Relaxed structures from a DFT study of an ordered monolayer of the phosphonic acid C11H26NO3P (R-PO(OH)2 → RPO3H* + ½ H2, R = 11-aminoundecyl) on bare Ru(0001)

They can include metastable forms, forms that only their symmetry keeps from distorting, and reference structures, such as a clean host or a free molecule. Many lattices were held, and may come from another functional. Learned potentials proposed many of the starting structures, and made any amorphous part.

A slab (11 C, 25 H, 1 N, 3 O, 1 P and 20 Ru atoms), relaxed in rev-vdW-DF2 with the first 10 atoms held:
61
Lattice="-6.7425 -2.3357 0 0 -4.6713 0 0 0 42" pbc="T T F"
Ru -4.045 -5.45 1
Ru -5.394 -3.114 1
Ru -2.697 -3.114 1
Ru 0 -3.114 1
Ru -1.349 -0.779 1
Ru -5.394 -6.228 3.126
Ru -4.045 -3.893 3.126
Ru -1.349 -3.893 3.126
Ru -2.697 -1.557 3.126
Ru 0 -1.557 3.126
Ru -6.741 -5.457 5.277
Ru -4.045 -5.455 5.277
Ru -5.388 -3.122 5.284
Ru -2.692 -3.116 5.267
Ru -1.35 -0.784 5.269
Ru -5.405 -6.237 7.338
Ru -1.369 -3.892 7.307
Ru -2.667 -1.567 7.311
Ru -4.002 -3.907 7.358
Ru -0.042 -1.562 7.357
O -5.55 -6.141 9.516
O -3.966 -4.073 9.513
O -6.516 -3.824 9.729
H -6.248 -2.834 9.773
P -5.217 -4.745 10.062
C -5.048 -4.881 11.852
H -6.327 -6.633 11.977
H -4.044 -5.33 11.977
H -1.176 -2.323 11.992
H -4.987 -3.862 12.272
C -6.107 -5.727 12.57
C -0.676 -2.682 12.911
H -1.919 -4.449 13.028
H -5.661 -6.084 13.516
H -3.456 -2.514 13.488
H -0.454 -1.788 13.525
C -1.604 -3.619 13.689
C -2.837 -2.953 14.296
H -3.996 -4.773 14.489
H -1.026 -4.09 14.51
H -2.521 -2.104 14.933
H -5.523 -2.803 14.999
C -3.68 -3.925 15.125
C -4.905 -3.29 15.778
H -6.125 -5.078 15.858
H -3.042 -4.366 15.916
H -0.808 -0.71 16.424
C -5.781 -4.28 16.545
H -4.578 -2.488 16.465
H -1.578 -2.995 17.131
C -0.251 -1.278 17.194
H -5.174 -4.778 17.325
H -2.941 -5.648 17.753
H -6.644 -2.864 17.93
C -1.209 -2.261 17.869
C -2.405 -1.569 18.514
H -0.662 -2.844 18.637
N -3.354 -2.549 19.063
H -2.036 -0.838 19.267
H -4.168 -2.074 19.463
H -2.919 -3.077 19.825
